Relaxed surfaces of Co16BSi7P8 (P1)

Miller indices refer to the conventional cell with roughly a = 6.4 Å, b = 5.6 Å, c = 9.9 Å, alpha = 90.0°, beta = 90.1°, gamma = 90.0°. A slab's termination, or an adsorbate's site, needn't be the most stable one. Unless it was free, the lattice is the bulk crystal's, which may come from another functional.

A (010) slab (2 B, 32 Co, 16 P and 14 Si atoms), relaxed in r2SCAN with the first 24 atoms held:
64
Lattice="6.3573 0 0 -0.0097 9.9732 0 0 0 24.5248" pbc="T T F"
Co 2.253 4.992 10.565
Co 5.684 4.996 10.581
Co 2.465 9.941 10.635
Co 5.474 9.956 10.637
Co 5.697 2.493 11.139
Co 2.34 7.509 11.133
Co 5.606 7.503 11.109
Co 2.253 2.484 11.163
Si 3.942 4.048 11.757
P 0.814 9.065 11.828
P 0.826 4.056 11.901
B 3.912 9.063 11.91
P 5.498 0.89 12.623
P 5.518 5.934 12.615
Si 2.439 0.872 12.742
Si 2.411 5.945 12.742
Co 4.071 7.528 13.274
Co 0.686 2.467 13.402
Co 4.081 2.489 13.373
Co 0.67 7.491 13.378
Co 0.673 4.994 13.932
Co 4.092 4.986 13.937
Co 0.659 9.959 13.943
Co 4.083 9.962 13.951
P 5.57 0.905 6.884
P 5.601 5.909 6.871
Si 2.413 0.919 7.648
Si 2.419 5.898 7.669
Co 4.216 2.392 7.844
Co 4.206 7.362 7.807
Co 0.593 2.344 7.886
Co 0.591 7.375 7.892
Co 0.556 4.942 8.341
Co 4.277 4.93 8.31
Co 4.239 9.931 8.339
Co 0.536 9.908 8.365
Si 2.402 3.531 8.721
Si 2.419 8.509 8.763
P 5.576 3.397 9.122
P 5.511 8.385 9.122
P 0.821 1.435 9.89
Si 3.952 1.609 9.942
Si 3.954 6.501 9.919
P 0.815 6.56 9.883
Si 2.423 8.448 14.52
Si 2.38 3.448 14.558
P 5.488 8.427 14.635
P 5.569 3.438 14.672
P 0.803 6.56 15.422
P 0.819 1.315 15.599
Si 3.965 1.669 15.623
Si 3.953 6.392 15.811
Co 2.11 5.019 16.191
Co 5.805 5.019 16.196
Co 5.369 9.966 16.243
Co 2.583 9.963 16.258
Co 5.821 2.606 16.638
Co 2.182 7.612 16.622
Co 5.731 7.613 16.608
B 3.944 8.556 16.575
Co 2.129 2.598 16.652
Si 3.949 4.016 16.923
P 0.797 9.237 17.24
P 0.799 4.065 17.662

A (100) slab (2 B, 32 Co, 16 P and 14 Si atoms), relaxed in r2SCAN with the first 32 atoms held:
64
Lattice="5.6049 0 0 -0.0334 9.9731 0 0 0 25.4046" pbc="T T F"
B 5.254 0.907 10.26
Si 3.235 3.423 10.284
Si 5.084 5.921 10.285
Si 3.249 8.363 10.287
Co 1.693 0.015 10.434
Co 1.008 2.446 10.419
Co 1.663 4.99 10.439
Co 1.09 7.486 10.424
Co 3.983 0.011 11.822
P 2.422 1.573 11.838
P 0.333 9.084 11.839
P 0.342 4.039 11.864
P 2.411 6.566 11.886
Co 4.446 2.465 11.952
Co 3.91 4.971 12.026
Co 4.46 7.475 12.037
Co 1.681 0.02 13.367
Co 1.109 2.486 13.376
Co 1.654 4.986 13.377
Co 1.116 7.51 13.386
P 5.168 0.908 13.519
P 3.185 3.378 13.528
P 5.225 5.917 13.527
P 3.177 8.49 13.534
Co 4.467 2.462 15.043
Co 3.891 4.977 14.952
Co 4.48 7.487 14.951
Si 2.294 1.551 15.121
Si 0.465 4.032 15.114
Si 2.288 6.55 15.098
Si 0.448 9.106 15.137
Co 3.977 0.029 15.17
Co 1.699 0.085 7.243
P 5.325 0.899 7.231
Co 1.103 2.552 7.233
P 3.054 3.379 7.202
Co 1.681 5.047 7.221
P 5.359 5.917 7.172
P 3.051 8.441 7.222
Co 1.095 7.585 7.266
Co 3.92 4.967 8.531
Co 4.467 2.461 8.621
Co 4.468 7.474 8.553
Si 2.34 6.56 8.744
Co 3.968 0.021 8.761
Si 2.334 1.578 8.785
Si 0.437 4.063 8.759
Si 0.406 9.124 8.802
Si 3.153 3.439 16.599
Si 5.106 5.899 16.645
Si 3.175 8.333 16.612
B 5.337 0.864 16.662
Co 1.67 0.034 16.819
Co 1.073 2.473 16.789
Co 1.086 7.496 16.84
Co 1.623 5.017 16.863
Co 3.982 0.007 17.841
Co 4.525 2.358 17.863
P 0.213 9.123 18.144
P 2.567 1.588 18.15
P 0.199 4.025 18.203
Co 3.869 4.892 18.16
P 2.529 6.571 18.241
Co 4.469 7.445 18.15

A (01-2) slab (3 B, 48 Co, 24 P and 21 Si atoms), relaxed in r2SCAN with the first 40 atoms held:
96
Lattice="6.3573 0 0 -0.0227 15.0291 0 0 0 24.4841" pbc="T T F"
P 5.522 1.767 9.894
P 5.485 9.249 9.942
Si 2.414 1.869 9.97
Si 2.426 9.326 10.035
Si 3.922 14.9 10.729
P 0.811 7.458 10.754
B 3.909 7.519 10.81
P 0.807 15.013 10.819
P 0.825 4.336 11.286
Si 3.93 11.906 11.338
Si 3.938 4.338 11.352
Co 5.603 5.882 11.44
P 0.819 11.773 11.385
Co 0.677 2.123 11.473
Co 4.096 2.122 11.482
Co 2.337 5.904 11.452
Co 0.656 9.632 11.496
Co 4.08 9.64 11.5
Co 2.234 13.415 11.5
Co 5.677 13.404 11.477
Co 4.068 7.514 12.864
Co 0.689 0.045 13.004
Co 4.084 0.038 12.969
Co 2.249 3.804 12.951
Co 5.681 3.819 12.959
Co 0.667 7.567 12.96
Si 2.41 9.077 13.047
Co 2.455 11.346 13.026
Co 5.465 11.357 13.015
Si 2.398 1.562 13.064
P 5.484 9.153 13.149
P 5.544 1.638 13.157
P 5.515 5.96 13.614
Si 2.408 6.062 13.689
P 5.479 13.442 13.662
Si 2.42 13.519 13.755
Si 3.939 4.064 14.449
P 0.823 4.177 14.539
P 0.804 11.651 14.473
B 3.903 11.712 14.529
P 0.737 3.384 6.998
Si 3.952 10.536 7.108
P 0.765 10.9 7.139
P 0.856 0.001 7.479
P 0.851 7.532 7.628
B 2.531 3.842 7.75
Si 3.913 7.892 7.654
Si 3.981 0.321 7.754
Co 5.906 1.657 7.77
Co 2.175 1.785 7.774
Co 0.948 5.416 7.845
Co 5.799 9.239 7.782
Co 2.105 9.292 7.797
Co 3.787 5.545 7.89
Co 0.743 12.938 7.863
Co 4.011 12.994 7.891
Co 3.993 3.327 9.127
P 5.457 4.995 9.23
Co 5.533 7.155 9.233
Co 2.224 14.655 9.215
Co 5.689 14.657 9.24
Co 0.681 3.399 9.278
Co 2.431 7.195 9.322
Co 4.105 10.847 9.286
Co 0.653 10.878 9.342
Si 2.387 12.384 9.338
P 5.534 12.505 9.342
Si 2.401 4.97 9.489
P 0.821 0.917 15.127
Si 3.942 1.045 15.139
Co 5.69 2.559 15.148
P 0.819 8.489 15.116
Si 3.934 8.53 15.084
Co 2.315 10.126 15.138
Co 5.619 10.064 15.119
Co 2.23 2.597 15.173
Co 0.642 6.298 15.207
Co 4.113 6.29 15.217
Co 0.619 13.784 15.218
Co 4.106 13.813 15.247
Co 4.19 11.667 16.535
Co 2.322 0.454 16.593
Co 5.624 0.495 16.616
Co 2.328 7.971 16.568
Co 5.599 8.01 16.591
Co 0.534 11.688 16.649
Co 0.554 4.202 16.686
Co 4.229 4.169 16.689
Si 2.38 13.127 16.696
Si 2.41 5.639 16.757
P 5.544 5.91 16.969
P 5.525 13.399 16.962
P 5.567 2.543 17.349
P 5.509 10.058 17.301
Si 2.418 10.345 17.313
Si 2.406 2.856 17.355

A (012) slab (3 B, 48 Co, 24 P and 21 Si atoms), relaxed in r2SCAN with the first 40 atoms held:
96
Lattice="6.3573 0 0 0.0032 14.9793 0 0 0 24.4948" pbc="T T F"
P 0.845 6.956 9.884
Si 3.956 6.987 10.021
P 0.841 14.536 9.972
Si 3.954 14.469 9.967
Si 2.43 1.437 10.744
Si 2.408 8.911 10.742
P 5.504 1.327 10.807
P 5.554 8.809 10.806
Si 2.446 4.4 11.342
P 5.505 4.501 11.276
P 5.531 12.035 11.314
Si 2.424 11.947 11.407
Co 0.675 2.914 11.475
Co 4.099 2.909 11.483
Co 2.26 6.651 11.501
Co 5.703 6.675 11.492
Co 0.686 10.426 11.484
Co 4.105 10.416 11.482
Co 2.353 14.188 11.51
Co 5.619 14.203 11.49
Co 4.084 12.599 12.944
Co 2.475 1.195 13
Co 5.484 1.204 13.012
Co 0.692 4.964 12.973
Co 4.088 5 12.971
Co 2.259 8.762 12.982
Co 5.69 8.752 12.995
Co 0.683 12.497 12.986
Si 3.948 7.244 13.065
P 0.827 14.701 13.135
P 0.833 7.141 13.167
B 3.925 14.638 13.188
P 0.839 2.774 13.615
Si 3.947 10.287 13.698
P 0.834 10.354 13.703
Si 3.949 2.805 13.753
P 5.547 4.627 14.538
Si 2.402 4.729 14.473
P 5.5 12.124 14.539
Si 2.426 12.234 14.476
P 5.513 5.406 7.121
Si 2.416 5.961 7.141
P 5.623 12.918 7.108
Si 2.408 13.18 7.094
P 5.54 1.302 7.505
P 5.553 8.79 7.464
Co 4.253 7.069 7.746
Si 2.414 8.526 7.66
Si 2.443 0.993 7.756
Co 0.533 7.057 7.762
Co 5.648 10.879 7.844
Co 4.258 14.524 7.75
Co 0.579 14.578 7.793
Co 5.459 3.399 7.934
Co 2.331 10.836 7.859
Co 2.521 3.303 8.067
Co 0.665 1.691 9.237
Co 4.112 1.725 9.211
Co 0.668 9.13 9.234
Co 4.127 9.17 9.22
P 0.818 3.878 9.313
Co 2.486 5.397 9.29
Co 5.488 5.409 9.318
P 0.838 11.293 9.345
Si 3.955 11.435 9.318
Co 5.713 12.93 9.311
Co 2.238 12.972 9.287
B 3.985 3.79 9.363
Si 2.416 0.222 15.101
P 5.532 0.369 15.11
Si 2.412 7.753 15.144
P 5.547 7.879 15.144
Co 4.122 13.734 15.128
Co 2.225 2.493 15.246
Co 5.732 2.521 15.232
Co 0.676 6.235 15.161
Co 4.128 6.225 15.209
Co 5.65 10.036 15.24
Co 0.641 13.666 15.195
Co 2.299 10.018 15.262
B 3.947 10.57 16.289
Co 4.014 8.528 16.496
Co 0.741 0.724 16.627
Co 4.022 0.905 16.556
Co 0.757 8.361 16.601
Co 2.084 4.615 16.717
Co 5.822 4.593 16.703
Co 5.418 12.048 16.695
Co 2.514 12.067 16.697
Si 3.934 3.178 16.806
P 0.805 10.538 16.938
P 0.806 2.844 16.996
P 0.806 13.55 17.334
Si 3.95 5.691 17.351
P 0.786 6.295 17.356
Si 3.954 13.745 17.364

A (10-2) slab (3 B, 48 Co, 24 P and 21 Si atoms), relaxed in r2SCAN with the first 40 atoms held:
96
Lattice="5.6049 0 0 -0.0187 16.1517 0 0 0 25.4463" pbc="T T F"
P 2.389 7.797 10.472
Si 0.439 11.734 10.502
P 2.385 15.838 10.507
Si 0.448 3.694 10.585
Si 3.242 2.054 10.935
P 5.135 6.063 10.985
Si 3.202 10.161 10.97
P 5.199 14.146 11.007
Co 3.865 12.445 11.147
Co 4.413 8.257 11.245
Co 4.452 0.128 11.316
Co 3.944 4.222 11.311
Co 1.075 7.149 12.139
Co 1.09 15.24 12.175
Co 1.653 2.94 12.305
Co 1.63 11.006 12.299
P 0.309 9.297 12.43
P 0.326 1.277 12.46
Si 2.261 5.198 12.479
Si 2.262 13.3 12.475
B 5.214 3.627 12.9
P 3.152 7.579 12.935
Si 5.051 11.701 12.937
P 3.151 15.727 13.037
Co 4.434 5.822 13.149
Co 4.454 13.994 13.122
Co 3.942 1.845 13.158
Co 3.877 9.744 13.263
Co 1.641 0.634 14.118
Co 1.621 8.689 14.107
Co 0.968 4.451 14.21
Co 1.057 12.556 14.255
P 2.382 2.796 14.398
Si 0.432 6.734 14.428
P 2.377 10.838 14.432
Si 0.422 14.845 14.511
P 5.128 1.062 14.91
Si 3.194 5.16 14.895
P 5.192 9.146 14.933
Si 3.216 13.205 14.861
P 5.188 2.944 7.096
Si 3.208 6.883 7.109
P 5.154 10.887 7.146
Si 3.496 15.12 7.16
Co 3.883 1.203 7.295
Co 4.413 4.989 7.521
Co 4.472 13.021 7.507
Co 4.147 8.934 7.625
Co 1.044 11.968 8.33
Co 1.035 3.977 8.364
P 0.345 6.177 8.413
Co 1.64 7.872 8.411
P 0.406 14.223 8.362
Co 1.77 15.924 8.439
Si 2.251 2.069 8.504
Si 2.333 10.087 8.48
Si 5.172 0.43 8.89
P 3.061 12.525 8.977
P 3.08 4.519 9.067
Co 4.441 2.827 9.204
B 5.179 8.584 9.198
Co 4.445 10.832 9.237
Co 3.951 6.824 9.273
Co 3.905 14.671 9.392
Co 1.637 5.654 10.191
Co 1.625 13.696 10.188
Co 1.059 1.391 10.337
Co 0.99 9.45 10.313
Co 4.399 3.255 15.149
Co 3.837 7.466 15.058
Co 4.422 11.286 15.232
Co 3.883 15.368 15.242
Co 1.064 2.205 15.99
Co 1.091 10.309 16.035
Co 1.591 6 16.227
Co 1.598 14.094 16.222
P 0.228 4.317 16.406
P 0.246 12.445 16.431
Si 2.295 0.287 16.515
Si 2.345 8.392 16.532
B 5.225 14.916 16.675
Si 5.016 6.766 16.894
Co 4.546 0.852 16.983
P 3.223 2.622 16.995
Co 4.56 9.063 16.991
P 3.208 10.774 17.045
Co 3.883 13.148 17.011
Co 3.816 4.849 17.087
Co 1.638 3.78 17.883
Co 1.681 11.959 17.899
Co 0.866 15.619 18.028
Co 1.047 7.619 18.124
Si 0.645 1.707 18.222
P 2.345 5.861 18.332
Si 0.696 9.854 18.269
P 2.367 14.052 18.3

A (102) slab (3 B, 48 Co, 24 P and 21 Si atoms), relaxed in r2SCAN with the first 36 atoms held:
96
Lattice="5.6049 0 0 -0.048 16.167 0 0 0 25.4097" pbc="T T F"
P 5.225 4.307 10.543
Si 3.242 8.274 10.54
P 5.128 12.371 10.556
P 0.326 9.939 10.932
P 0.342 1.84 10.993
Si 2.288 5.934 11.016
Si 2.254 14.028 11.04
Co 1.654 3.614 11.183
Co 1.641 11.703 11.16
Co 1.083 7.84 11.315
Co 0.96 15.886 11.353
Co 3.891 4.848 12.163
Co 4.446 0.937 12.285
Co 4.452 9.102 12.319
Co 3.936 13.126 12.267
P 3.17 10.906 12.446
P 3.185 2.74 12.541
Si 5.077 6.764 12.459
B 5.206 14.811 12.466
P 2.422 0.296 12.916
P 2.403 8.422 12.941
Si 0.465 4.391 13.006
Si 0.441 12.547 12.952
Co 1.109 2.069 13.148
Co 1.108 10.184 13.125
Co 1.656 6.31 13.286
Co 1.645 14.397 13.274
Co 4.473 11.401 14.109
Co 3.934 15.485 14.135
Co 4.467 3.366 14.197
Co 3.903 7.546 14.282
Si 3.228 5.22 14.423
P 5.168 1.207 14.478
P 5.218 9.311 14.465
Si 3.234 13.278 14.462
P 0.319 14.943 14.853
P 0.356 5.059 7.097
P 0.268 13.088 7.135
Si 1.98 0.874 7.202
Si 1.844 8.979 7.184
Co 1.664 6.776 7.337
Co 1.592 14.811 7.375
Co 1.078 3.006 7.493
Co 0.873 10.982 7.604
Co 3.706 16.133 8.347
Si 5.053 1.814 8.42
Co 4.504 4.188 8.447
Co 3.798 8.252 8.406
P 3.233 5.994 8.485
Co 4.41 12.226 8.461
P 3.164 14.003 8.57
B 5.273 9.833 8.735
Si 0.364 7.632 8.911
P 2.422 11.508 8.947
P 2.493 3.46 8.976
Si 0.333 15.662 8.982
Co 1.156 5.17 9.215
Co 1.076 13.227 9.246
Co 1.677 1.411 9.426
Co 1.657 9.459 9.41
Co 4.51 6.407 10.181
Co 3.939 10.471 10.197
Co 4.438 14.553 10.296
Co 3.927 2.549 10.372
Si 3.211 0.227 10.514
P 0.333 6.845 14.906
Si 2.297 10.932 14.932
Si 2.278 2.862 14.963
Co 1.68 0.532 15.054
Co 1.636 8.607 15.081
Co 1.018 4.73 15.271
Co 1.059 12.844 15.254
Co 3.871 9.736 16.023
Co 3.954 1.929 16.16
B 5.253 3.605 16.235
Co 4.436 5.957 16.179
Co 4.408 14.107 16.219
P 3.088 15.848 16.394
P 3.083 7.672 16.479
Si 5.172 11.641 16.497
Si 0.472 1.291 16.949
P 2.449 5.187 16.912
P 2.366 13.342 16.936
Co 1.077 6.938 17.003
Si 0.53 9.316 17.045
Co 1.051 15.112 16.963
Co 1.667 3.133 17.138
Co 1.813 11.182 17.116
Co 4.152 4.051 17.773
Co 4.466 0.103 17.938
Co 4.511 8.097 17.946
Co 3.923 12.498 18.103
Si 3.606 10.254 18.241
Si 3.228 1.988 18.31
P 5.192 5.971 18.282
P 5.203 14.247 18.332

A (01-1) slab (3 B, 48 Co, 24 P and 21 Si atoms), relaxed in r2SCAN with the first 35 atoms held:
96
Lattice="6.3573 0 0 -0.0162 11.4566 0 0 0 28.0685" pbc="T T F"
P 5.491 2.58 11.3
Co 2.462 4.694 11.895
Co 5.471 4.708 11.889
Co 0.661 10.69 12.311
Co 4.079 10.686 12.32
P 0.825 1.387 12.853
Si 3.938 1.368 12.917
Co 4.068 8.232 13.049
Co 0.673 8.227 13.085
P 5.485 6.47 13.178
Si 2.426 6.513 13.29
P 0.811 4.513 13.364
B 3.909 4.552 13.436
Co 2.337 2.817 13.519
Co 5.603 2.8 13.501
Si 2.382 9.643 13.634
P 5.528 9.684 13.747
Co 2.249 0.344 14.255
Co 5.681 0.355 14.268
Co 0.656 6.328 14.771
Co 4.08 6.334 14.777
Co 4.068 3.88 15.377
P 0.819 8.389 15.362
Si 3.93 8.53 15.36
Co 0.667 3.899 15.486
P 5.515 2.168 15.582
Si 2.408 2.239 15.687
Si 3.939 0.103 15.756
P 0.823 0.181 15.878
Co 2.234 9.905 16.003
Co 5.677 9.902 15.978
Si 2.41 5.299 16.059
P 5.484 5.338 16.179
Co 2.455 7.452 16.774
Co 5.465 7.466 16.768
Co 0.682 7.848 7.572
Co 3.986 7.987 7.689
P 0.749 9.886 7.808
P 5.444 3.995 7.887
Si 3.879 10.086 8.039
Co 4.139 5.588 8.189
P 0.734 1.557 8.328
Si 2.385 4.222 8.266
Co 0.538 5.486 8.253
B 3.884 0.641 8.44
Co 5.134 2.114 8.544
Co 2.07 11.335 8.587
Co 5.718 11.303 8.618
Si 2.338 6.848 8.688
P 5.518 7.048 8.825
Co 2.625 2.171 8.86
Co 2.228 8.995 9.384
Co 5.639 9.047 9.442
Co 0.587 3.508 9.845
Co 4.129 3.662 9.954
P 0.79 5.573 10.469
Si 3.93 5.824 10.474
Co 0.687 1.125 10.61
Co 4.091 1.106 10.561
P 5.524 10.842 10.715
Si 2.378 10.889 10.778
Si 3.902 8.772 10.878
P 0.808 8.87 10.997
Co 2.192 7.107 11.111
Co 5.695 7.134 11.106
Si 2.42 2.577 11.155
Co 0.667 1.992 17.198
Co 4.1 1.986 17.228
P 0.824 4.145 17.727
Si 3.931 4.118 17.837
Co 4.062 10.993 17.944
P 5.478 9.247 18.035
Co 0.68 10.974 17.96
P 0.774 7.277 18.208
Si 2.436 9.308 18.204
B 3.939 7.201 18.278
Co 5.598 5.541 18.351
Co 2.34 5.596 18.38
Si 2.38 0.949 18.56
P 5.565 0.966 18.648
Co 5.715 3.166 19.171
Co 2.191 3.209 19.257
Co 0.568 9.044 19.654
Co 4.199 9.068 19.72
Co 4.198 6.592 20.173
Co 0.53 6.655 20.271
P 0.782 11.045 20.346
Si 3.938 11.249 20.371
Si 3.95 2.47 20.48
P 5.593 4.943 20.477
Si 2.349 5.245 20.543
Si 2.408 7.946 20.467
Co 5.817 1.228 20.738
Co 2.116 1.201 20.756
P 0.789 2.973 20.995
P 5.514 8.174 21.227

A (110) slab (3 B, 48 Co, 24 P and 21 Si atoms), relaxed in r2SCAN with the first 37 atoms held:
96
Lattice="8.4802 0 0 -0.0293 9.9731 0 0 0 26.3697" pbc="T T F"
Si 1.478 5.947 10.94
Si 1.51 0.874 10.956
Si 3.282 4.054 11.212
B 3.147 9.069 11.311
Co 5.159 9.966 11.388
Co 5.364 5.006 11.482
Co 4.952 7.513 11.828
P 6.982 1.49 11.939
Co 5.01 2.503 11.907
P 6.968 6.602 11.928
Si 0.261 3.432 12.303
Si 0.271 8.431 12.31
Co 2.368 7.531 12.438
Co 2.322 2.492 12.516
P 3.884 0.896 12.888
Co 1.952 4.988 12.948
P 3.894 5.94 12.899
Co 1.924 9.963 12.956
Co 7.57 5.006 13.404
P 5.648 9.075 13.403
P 5.619 4.066 13.463
Co 7.672 9.955 13.6
Co 7.182 2.497 13.851
Co 7.255 7.522 13.89
Si 0.791 1.617 14.046
Si 0.794 6.558 14.021
P 2.496 8.409 14.435
Co 4.525 2.474 14.495
P 2.543 3.416 14.471
Co 4.518 7.498 14.47
Co 4.16 4.999 14.887
Co 4.131 9.965 14.888
Si 6.249 5.955 15.142
Si 6.281 0.881 15.158
Si 8.053 4.061 15.414
B 7.918 9.076 15.512
Co 1.479 0.001 15.59
Si 7.308 4.045 7.208
Co 0.742 0.017 7.534
Co 0.777 5.126 7.492
P 2.342 1.648 7.614
P 2.304 6.786 7.669
B 7.349 9.038 7.714
Co 0.35 2.534 7.847
Co 0.236 7.621 7.831
Si 3.966 3.323 8.122
Si 4.015 8.328 8.173
Co 6.147 7.535 8.333
Co 6.091 2.495 8.357
P 7.608 0.947 8.552
P 7.608 5.963 8.596
Co 5.713 4.912 8.691
Co 5.716 9.887 8.73
Co 2.858 5.041 9.153
P 0.908 4.056 9.302
Co 2.978 0.005 9.354
P 0.989 9.011 9.355
Co 2.406 2.508 9.697
Si 4.536 1.583 9.785
Si 4.562 6.489 9.756
Co 2.559 7.546 9.847
Co 8.238 2.472 10.335
P 6.269 3.43 10.259
Co 8.243 7.483 10.338
P 6.233 8.423 10.265
Co 7.876 5 10.651
Co 7.84 9.958 10.663
Co 1.652 5.007 15.711
Co 1.236 7.517 15.99
P 3.245 1.513 16.124
Co 1.29 2.513 16.05
P 3.238 6.577 16.1
Si 5.014 3.474 16.571
Co 7.141 7.554 16.6
Si 5.011 8.485 16.552
Co 7.109 2.492 16.677
P 0.108 0.911 17.015
P 0.115 5.956 17.04
Co 6.659 4.985 17.2
Co 6.636 9.952 17.233
Co 3.82 5.088 17.637
Co 3.867 0.086 17.7
P 1.881 9.058 17.664
P 1.912 4.039 17.761
Co 3.439 2.509 17.996
Co 3.436 7.525 17.978
Si 5.549 1.688 18.237
Si 5.549 6.689 18.195
Co 0.692 2.447 18.491
Co 0.706 7.465 18.479
P 7.177 3.315 18.788
P 7.168 8.288 18.763
Co 0.27 4.925 18.869
Co 0.253 9.909 18.866
Si 2.246 0.955 19.137
Si 2.237 5.977 19.126

A (1-10) slab (3 B, 48 Co, 24 P and 21 Si atoms), relaxed in r2SCAN with the first 36 atoms held:
96
Lattice="8.4705 0 0 0.0148 9.9732 0 0 0 26.3613" pbc="T T F"
Si 0.36 1.62 10.938
Si 0.344 6.561 10.917
Si 7.038 3.439 11.24
Si 7.056 8.438 11.217
Co 4.979 2.478 11.494
Co 4.963 7.502 11.483
P 3.302 0.904 11.933
Co 5.326 5.004 11.897
P 3.323 5.949 11.91
Co 5.333 9.969 11.912
Si 1.569 4.067 12.311
B 1.659 9.082 12.442
Co 8.203 9.964 12.444
Co 7.986 5.016 12.535
P 6.453 1.503 12.945
P 6.45 6.615 12.943
Co 8.434 7.532 12.901
Co 8.377 2.507 12.984
Co 2.739 2.506 13.432
Co 2.677 7.545 13.361
P 4.708 3.427 13.454
P 4.676 8.42 13.482
Co 3.127 5.002 13.846
Co 3.125 0.005 13.859
Si 1.087 0.893 14.046
Si 1.077 5.966 14.061
P 7.752 9.09 14.431
P 7.799 4.081 14.481
Co 5.803 5.025 14.483
Co 5.679 0.013 14.66
Co 6.176 2.522 14.895
Co 6.1 7.533 14.928
Si 4.064 1.634 15.145
Si 4.048 6.574 15.124
Si 2.271 3.453 15.447
Si 2.289 8.451 15.423
Si 3.142 3.489 7.238
Si 3.154 8.418 7.246
Co 1.197 2.453 7.492
Co 1.165 7.433 7.504
P 8.111 0.987 7.577
P 8.013 5.834 7.56
Co 1.564 4.977 7.85
Co 1.526 9.936 7.875
Si 6.373 4.207 8.117
Co 4.282 5.032 8.397
Co 4.371 9.948 8.401
P 2.788 1.503 8.623
Co 4.679 2.58 8.73
P 2.764 6.56 8.674
Co 4.745 7.592 8.736
B 6.188 8.998 8.742
Co 7.476 2.493 9.15
Co 7.426 7.483 9.157
P 0.978 3.447 9.301
P 0.927 8.406 9.338
Co 7.855 9.946 9.518
Co 7.937 4.978 9.674
Si 5.846 0.978 9.793
Si 5.852 5.95 9.831
P 4.09 4.052 10.269
Co 2.108 5.012 10.331
P 3.993 9.054 10.286
Co 1.957 9.967 10.499
Co 2.473 2.498 10.662
Co 2.4 7.513 10.717
Co 0.205 2.498 15.738
Co 0.201 7.512 15.703
Co 0.559 0.011 16.044
P 7.036 0.941 16.125
Co 0.558 5.012 16.054
P 7.04 5.981 16.123
Co 3.362 0.016 16.611
Si 5.308 4.043 16.575
Co 3.213 5.034 16.689
B 5.317 9.018 16.808
P 1.759 1.539 17.068
P 1.747 6.596 17.057
Co 3.675 2.549 17.228
Co 3.746 7.574 17.168
Co 6.436 7.497 17.622
Co 6.49 2.437 17.661
P 8.409 3.48 17.774
P 8.412 8.453 17.752
Co 6.882 5.027 18.003
Co 6.881 9.957 17.979
Si 4.807 0.783 18.173
Si 4.786 5.855 18.228
Co 1.136 0.062 18.517
Co 1.153 5.068 18.515
P 3.154 4.215 18.808
P 3.172 9.219 18.785
Co 1.575 2.593 18.888
Co 1.592 7.597 18.881
Si 8.069 1.543 19.129
Si 8.074 6.566 19.142
